Relaxed surfaces of ZnLu2Se4 (Fd-3m)

Miller indices refer to the conventional cell with roughly a = 11.4 Å. A slab's termination, or an adsorbate's site, needn't be the most stable one. Unless it was free, the lattice is the bulk crystal's, which may come from another functional.

A (100) slab (16 Lu, 32 Se and 8 Zn atoms), relaxed in r2SCAN with the first 26 atoms held:
56
Lattice="7.9782 0 0 0 15.9564 0 0 0 26.5229" pbc="T T F"
Se 1.955 1.995 11.823
Se 6.023 1.995 11.823
Se 1.955 9.973 11.823
Se 6.023 9.973 11.823
Lu 0 0 11.851
Lu 0 3.989 11.851
Se 1.955 5.984 11.879
Se 6.023 5.984 11.879
Lu 0 7.978 11.851
Lu 0 11.967 11.851
Se 1.955 13.962 11.879
Se 6.023 13.962 11.879
Zn 3.989 1.995 13.261
Zn 3.989 9.973 13.261
Se 0 4.028 14.644
Se 0 7.939 14.644
Se 0 12.006 14.644
Se 0 15.917 14.644
Se 3.989 4.028 14.7
Lu 1.995 5.984 14.672
Lu 5.984 5.984 14.672
Se 3.989 7.939 14.7
Se 3.989 12.006 14.7
Lu 1.995 13.962 14.672
Lu 5.984 13.962 14.672
Se 3.989 15.917 14.7
Se 3.989 0.074 8.831
Se 3.989 4.023 8.784
Se 3.989 7.945 8.784
Se 3.989 11.894 8.831
Se 0 0.25 8.945
Se 0 11.718 8.945
Zn 0 13.962 9.028
Se 0 3.772 9.064
Se 0 8.195 9.064
Lu 2.144 2.111 9.174
Lu 5.834 2.111 9.174
Lu 2.144 9.856 9.174
Lu 5.834 9.856 9.174
Zn 3.989 13.962 10.161
Zn 3.989 5.984 10.311
Zn 0 2.308 16.43
Zn 0 9.659 16.43
Zn 0 13.962 17.226
Lu 3.989 0.33 17.331
Lu 3.989 11.637 17.331
Lu 3.989 4.067 17.373
Se 2.073 5.984 17.443
Se 5.905 5.984 17.443
Lu 3.989 7.9 17.373
Se 2.269 13.962 17.572
Se 5.709 13.962 17.572
Se 2.031 2.064 17.766
Se 5.948 2.064 17.766
Se 2.031 9.903 17.766
Se 5.948 9.903 17.766

A (111) slab (16 Lu, 32 Se and 8 Zn atoms), relaxed in r2SCAN:
56
Lattice="7.9782 0 0 0 13.8186 0 0 0 28.2683" pbc="T T F"
Lu 5.984 3.393 8.048
Se 1.995 8.211 9.021
Se 0.161 11.485 9.079
Se 3.828 11.485 9.079
Se 4.008 4.54 9.241
Se 7.959 4.54 9.241
Se 5.984 1.158 9.273
Se 5.984 8 9.321
Se 1.995 1.204 9.402
Zn 1.995 5.956 9.36
Zn 5.984 12.169 9.463
Lu 0.008 9.237 10.701
Lu 3.982 9.237 10.701
Lu 1.995 12.653 10.786
Lu 0.058 2.207 11.002
Lu 3.931 2.207 11.002
Lu 5.984 5.861 10.957
Se 5.984 3.465 12.438
Se 1.995 10.342 12.374
Se 5.984 10.363 12.401
Se 0.007 6.956 12.462
Se 3.982 6.956 12.462
Se 0.033 13.777 12.545
Se 3.956 13.777 12.545
Se 1.995 3.421 12.557
Zn 1.995 5.782 13.389
Zn 5.984 12.618 13.458
Lu 5.984 8.154 14.059
Lu 1.995 1.059 14.209
Zn 1.995 10.413 14.81
Zn 5.984 3.431 14.879
Se 5.984 5.792 15.711
Se 4.022 9.254 15.723
Se 7.945 9.254 15.723
Se 3.996 2.256 15.806
Se 7.971 2.256 15.806
Se 1.995 5.747 15.83
Se 1.995 12.668 15.868
Se 5.984 12.689 15.895
Lu 1.995 3.351 17.311
Lu 4.047 7.005 17.266
Lu 7.92 7.005 17.266
Lu 5.984 10.378 17.482
Lu 3.997 13.794 17.568
Lu 7.971 13.794 17.568
Zn 1.995 10.862 18.805
Se 1.995 1.213 18.948
Zn 5.984 3.256 18.908
Se 5.984 8.009 18.867
Se 0.019 4.672 19.027
Se 3.97 4.672 19.027
Se 1.995 8.055 18.995
Se 5.984 1.001 19.248
Se 4.15 11.546 19.189
Se 7.818 11.546 19.189
Lu 1.995 5.819 20.22

A (100) slab (8 Lu, 16 Se and 4 Zn atoms), relaxed in r2SCAN with the first 14 atoms held:
28
Lattice="7.9782 0 0 0 7.9782 0 0 0 25.1402" pbc="T T F"
Se 0.039 0 10.441
Se 3.95 0 10.441
Lu 1.995 1.995 10.468
Se 0.039 3.989 10.496
Se 3.95 3.989 10.496
Lu 1.995 5.984 10.468
Zn 5.984 0 11.879
Se 1.995 2.034 13.261
Se 5.984 2.034 13.317
Lu 0 3.989 13.289
Lu 3.989 3.989 13.289
Se 1.995 5.944 13.261
Se 5.984 5.944 13.317
Zn 1.995 0 14.7
Se 5.984 1.896 7.44
Se 5.984 6.082 7.44
Lu 3.999 0 7.753
Lu 7.968 0 7.753
Se 1.995 1.893 7.766
Se 1.995 6.085 7.766
Zn 5.984 3.989 8.617
Zn 1.995 3.989 15.67
Lu 5.984 1.79 15.929
Lu 5.984 6.188 15.929
Se 0.004 0 16.279
Se 3.986 0 16.279
Se 4.227 3.989 16.268
Se 7.741 3.989 16.268

A (311) slab (16 Lu, 32 Se and 8 Zn atoms), relaxed in r2SCAN with the first 23 atoms held:
56
Lattice="7.9782 0 0 -3.9891 13.2303 0 0 0 28.8477" pbc="T T F"
Lu 1.995 3.007 11.897
Lu 0 9.622 11.897
Lu 3.989 9.622 11.897
Zn 5.984 0.601 12.323
Se -1.995 11.403 12.706
Se 0.039 4.799 12.773
Se 3.95 4.799 12.773
Se 1.995 11.379 12.756
Lu 1.995 6.615 13.598
Se 1.995 1.851 14.441
Se 0.039 8.431 14.424
Se 3.95 8.431 14.424
Se 5.984 1.828 14.491
Zn -1.995 12.629 14.874
Lu 0 3.608 15.299
Lu 3.989 3.608 15.299
Lu 1.995 10.223 15.299
Zn -1.995 7.818 15.725
Se 1.995 5.389 16.108
Se 5.984 5.365 16.158
Se 0.039 12.016 16.175
Se 3.95 12.016 16.175
Lu 5.984 0.601 17
Se 4.012 7.286 7.321
Se 5.993 0.762 7.451
Se 2.007 0.776 7.761
Lu -2.398 8.903 8.603
Zn 1.801 11.964 8.628
Lu -0.045 2.336 8.668
Lu 4.067 2.336 8.666
Se 6.01 4.228 9.157
Zn 2.844 6.506 9.177
Se -0.167 10.639 9.171
Se 2.042 4.178 9.289
Se 3.92 10.872 9.335
Lu -1.986 12.612 10.122
Se -2.016 7.819 10.996
Se 3.954 1.136 11.068
Se 0.053 1.156 11.072
Se 1.999 7.842 11.057
Zn 5.993 5.175 11.384
Se -1.992 9.2 17.619
Se -0.148 2.542 17.828
Se 4.138 2.543 17.828
Se 1.994 9.165 17.987
Zn 1.996 1.585 18.255
Zn 1.996 6.711 18.392
Lu 5.985 4.44 18.666
Lu -0.128 10.99 18.855
Lu 4.117 10.988 18.855
Se 1.995 12.59 19.468
Se -1.995 12.901 19.484
Se 0.01 5.98 19.702
Se 3.983 5.981 19.702
Lu -1.993 7.747 19.845
Se -1.997 10.069 20.979

A (310) slab (24 Lu, 48 Se and 12 Zn atoms), relaxed in r2SCAN with the first 28 atoms held:
84
Lattice="11.2829 0 0 0 17.8398 0 0 0 25.1044" pbc="T T F"
Zn 9.873 1.784 11.223
Se 5.669 6.226 11.188
Lu 8.462 6.244 11.223
Zn 7.052 10.704 11.223
Se 11.255 15.146 11.188
Lu 8.462 15.164 11.223
Se 11.255 6.261 11.258
Se 5.669 15.181 11.258
Se 2.848 0.035 12.097
Lu 5.641 0 12.115
Lu 0 8.92 12.115
Se 8.49 8.885 12.133
Se 2.793 8.955 12.097
Se 8.434 17.805 12.133
Se 0.028 2.693 13.042
Lu 2.821 2.676 13.007
Se 5.614 2.658 12.972
Zn 4.231 7.136 13.007
Se 0.028 11.578 12.972
Lu 2.821 11.596 13.007
Se 5.614 11.613 13.042
Zn 1.41 16.056 13.007
Se 2.793 5.317 13.916
Lu 0 5.352 13.899
Se 8.49 5.387 13.881
Se 2.848 14.237 13.916
Lu 5.641 14.272 13.899
Se 8.434 14.307 13.881
Se 0.053 5.436 7.446
Se 5.589 14.355 7.446
Se 6.022 4.611 7.634
Se 10.902 13.531 7.634
Lu 8.695 4.767 7.927
Lu 8.23 13.687 7.927
Se 3.001 7.287 8.322
Se 2.641 16.207 8.322
Se 8.397 7.326 8.615
Se 8.527 16.246 8.615
Lu 5.64 7.168 8.711
Zn 10.856 7.441 8.742
Lu 0.001 16.088 8.711
Zn 6.068 16.361 8.742
Se 11.2 0.969 9.244
Se 5.724 9.889 9.244
Zn 1.676 5.42 9.281
Zn 3.966 14.34 9.281
Se 5.429 0.813 9.353
Se 0.213 9.733 9.353
Lu 2.604 0.783 9.551
Lu 3.038 9.703 9.551
Se 2.863 3.506 10.248
Lu 5.662 3.531 10.23
Se 2.778 12.426 10.248
Lu 11.263 12.451 10.23
Se 8.475 3.598 10.293
Se 8.45 12.518 10.293
Se 5.679 8.102 14.694
Se 11.245 17.022 14.694
Se 0.057 8.009 14.754
Se 5.584 16.929 14.754
Zn 7.106 3.523 14.865
Zn 9.818 12.443 14.865
Lu 8.513 8.069 15.055
Lu 8.412 16.989 15.055
Lu 11.083 1.889 15.579
Lu 5.841 10.809 15.579
Se 2.645 1.743 15.71
Se 2.996 10.663 15.71
Se 8.43 1.769 15.8
Se 8.494 10.688 15.8
Zn 2.033 8.461 16.098
Zn 3.608 17.381 16.098
Se 0.112 4.408 16.492
Lu 2.82 4.474 16.474
Se 5.53 13.328 16.492
Lu 2.821 13.394 16.474
Se 5.531 4.118 16.668
Se 0.11 13.038 16.668
Lu 5.661 6.723 17.003
Lu 11.264 15.643 17.003
Se 8.026 7.518 17.603
Se 8.898 16.438 17.603
Se 2.999 6.99 17.681
Se 2.642 15.91 17.681

A (210) slab (40 Lu, 80 Se and 20 Zn atoms), relaxed in r2SCAN:
140
Lattice="13.8186 0 0 -4.6062 20.5996 0 0 0 27.929" pbc="T T F"
Se 1.601 1.779 7.373
Se 2.47 17.311 7.381
Se 9.413 17.535 7.497
Se 9.096 1.601 7.648
Lu 3.472 19.626 8.02
Lu -3.267 19.943 8.151
Se 8.078 8.797 8.583
Se 12.618 3.611 8.693
Se 0.987 9.027 8.734
Se 5.919 4.008 8.846
Se 3.422 13.646 8.789
Se -0.947 18.896 8.834
Zn 7.538 17.301 8.893
Se 10.417 14.05 8.993
Se 5.917 19.104 9.027
Lu 11.375 1.21 9.079
Lu 7.155 6.461 9.233
Lu -2.343 16.544 9.163
Zn 2.435 15.94 9.292
Lu 2.496 11.21 9.375
Lu 1.092 2.583 9.85
Lu 7.935 2.559 9.967
Se 2.32 5.112 10.135
Zn 1.983 7.442 10.104
Se 4.803 10.243 10.094
Se 11.424 10.456 10.057
Se 9.211 5.078 10.23
Zn 11.607 5.088 10.157
Se -0.036 15.388 10.227
Se 6.823 15.39 10.189
Se 2.282 20.558 10.246
Se 13.684 0.063 10.276
Lu 5.583 12.88 10.295
Lu -1.407 12.944 10.407
Zn 9.106 9.675 10.508
Zn -0.142 20.058 10.785
Lu -0.298 9.397 11.246
Lu 4.667 4.105 11.285
Se 3.365 1.62 11.357
Se 7.941 11.892 11.398
Lu 9.13 14.388 11.379
Se 10.229 1.603 11.467
Se -1.084 6.74 11.477
Se 5.769 6.704 11.523
Se 0.989 11.871 11.474
Se 3.479 17.03 11.469
Lu 4.588 19.593 11.531
Se -3.483 16.981 11.578
Zn 4.674 8.874 12.099
Zn 9.215 19.125 12.184
Se 2.23 8.236 12.512
Se 0.051 3.052 12.595
Se 6.897 3.078 12.586
Lu 1.157 5.561 12.707
Lu 8.072 5.611 12.744
Se 9.215 8.175 12.697
Se 4.613 13.429 12.747
Se 6.86 18.547 12.725
Se -2.405 13.516 12.828
Lu -1.107 15.996 12.753
Lu 5.714 16.012 12.756
Se -0.019 18.526 12.787
Zn 2.262 12.928 13.338
Zn 11.589 2.522 13.376
Se 3.473 4.584 13.833
Se 10.382 4.654 13.941
Se -1.128 9.732 13.902
Se 8.014 14.911 13.885
Lu 2.333 17.5 13.946
Lu 2.303 2.06 13.964
Lu 11.486 7.219 13.983
Se 5.805 9.809 14.044
Lu 6.909 12.36 13.964
Se 1.128 14.988 14.027
Se 3.437 20.066 13.988
Se -3.473 20.136 14.096
Zn 6.836 1.598 14.553
Zn -2.262 11.791 14.591
Se 0.019 6.193 15.142
Se 2.405 11.204 15.101
Se 6.958 6.172 15.204
Lu 1.107 8.723 15.176
Lu 8.104 8.707 15.173
Se 9.205 11.291 15.182
Se 4.603 16.545 15.232
Lu 5.747 19.108 15.185
Lu -1.157 19.158 15.222
Se 11.527 1.042 15.343
Se 4.556 1.068 15.334
Se -2.23 16.484 15.417
Zn 4.603 5.594 15.745
Zn 9.145 15.846 15.83
Lu 9.23 5.127 16.398
Se 3.483 7.738 16.351
Se 8.05 18.015 16.406
Se 8.196 2.517 16.462
Se 10.339 7.689 16.46
Lu 4.688 10.331 16.55
Se -0.989 12.848 16.455
Se 5.878 12.828 16.531
Se 1.084 17.98 16.452
Lu 13.758 0.015 16.644
Se 1.241 2.5 16.572
Lu 0.298 15.322 16.683
Zn 0.142 4.662 17.144
Zn 4.713 15.045 17.421
Lu 1.407 11.775 17.522
Lu 8.235 11.84 17.634
Se 4.741 4.057 17.653
Se 11.536 4.162 17.683
Se 0.036 9.331 17.702
Se 6.996 9.33 17.74
Se 4.608 19.642 17.699
Se 9.015 14.476 17.835
Zn -1.983 17.278 17.825
Se -2.32 19.608 17.794
Zn 2.211 19.631 17.772
Se 2.395 14.264 17.872
Lu 10.49 1.561 17.962
Lu 3.514 1.537 18.079
Zn 11.384 8.78 18.637
Lu -2.496 13.509 18.554
Lu 6.664 18.258 18.696
Lu 2.343 8.176 18.765
Lu 7.05 2.91 18.85
Se 7.902 5.616 18.902
Se 3.401 10.67 18.936
Zn 6.28 7.419 19.036
Se 12.506 0.112 19.083
Se 0.947 5.823 19.095
Se 10.397 11.073 19.14
Se 5.807 0.509 19.236
Se -0.987 15.692 19.194
Se 5.741 15.923 19.346
Lu 3.267 4.776 19.778
Lu 10.347 5.093 19.909
Se 9.329 2.519 20.28
Se 4.405 7.184 20.432
Se 11.349 7.408 20.548
Se 3.006 2.34 20.556
